Relaxed structures from a DFT study of the gas-phase oxygen transfer RhCl(PF3) + N2O → RhOCl(PF3) + N2

They can include metastable forms and fragments. Learned potentials proposed many of the starting structures.

A free molecule (1 Cl, 3 F, 1 O, 1 P and 1 Rh atoms, triplet), relaxed in ωB97X-D3(BJ):
7
pbc="F F F"
Rh 1.448 0.351 -0.077
Cl 0.96 2.359 -0.996
F -1.559 0.627 0.926
P -0.621 -0.259 0.08
F -1.438 -0.345 -1.226
F -0.915 -1.645 0.69
O 2.126 -1.089 0.602

A free molecule (1 Cl, 3 F, 1 O, 1 P and 1 Rh atoms, singlet), relaxed in ωB97X-D3(BJ):
7
pbc="F F F"
Rh -0.865 1.004 0.687
Cl -1.915 1.385 -1.282
F 1.488 -1.129 0.711
P 0.439 -0.463 -0.203
F 1.333 -0.002 -1.372
F -0.216 -1.708 -0.835
O -0.264 0.913 2.294

The products' complex (1 Cl, 3 F, 2 N, 1 O, 1 P and 1 Rh atoms, triplet), relaxed in ωB97X-D3(BJ):
9
pbc="F F F"
Rh -0.278 -0.053 0.555
Cl 0.299 2.163 0.355
F 0.623 -1.682 -2.066
P 0.624 -0.276 -1.423
F 0.022 0.551 -2.578
F 2.116 0.089 -1.57
N -1.554 0.605 3.507
N -1.139 0.357 2.532
O -0.711 -1.753 0.689

The reactants' complex (1 Cl, 3 F, 2 N, 1 O, 1 P and 1 Rh atoms, triplet), relaxed in ωB97X-D3(BJ):
9
pbc="F F F"
Rh -0.526 0.604 0.771
Cl 0.189 0.683 2.961
F -0.726 -0.22 -2.377
P -1.371 0.66 -1.262
F -2.859 0.242 -1.471
F -1.4 2.019 -2.027
N 1.481 -1.003 0.347
N 2.218 -1.322 1.127
O 2.995 -1.663 1.931
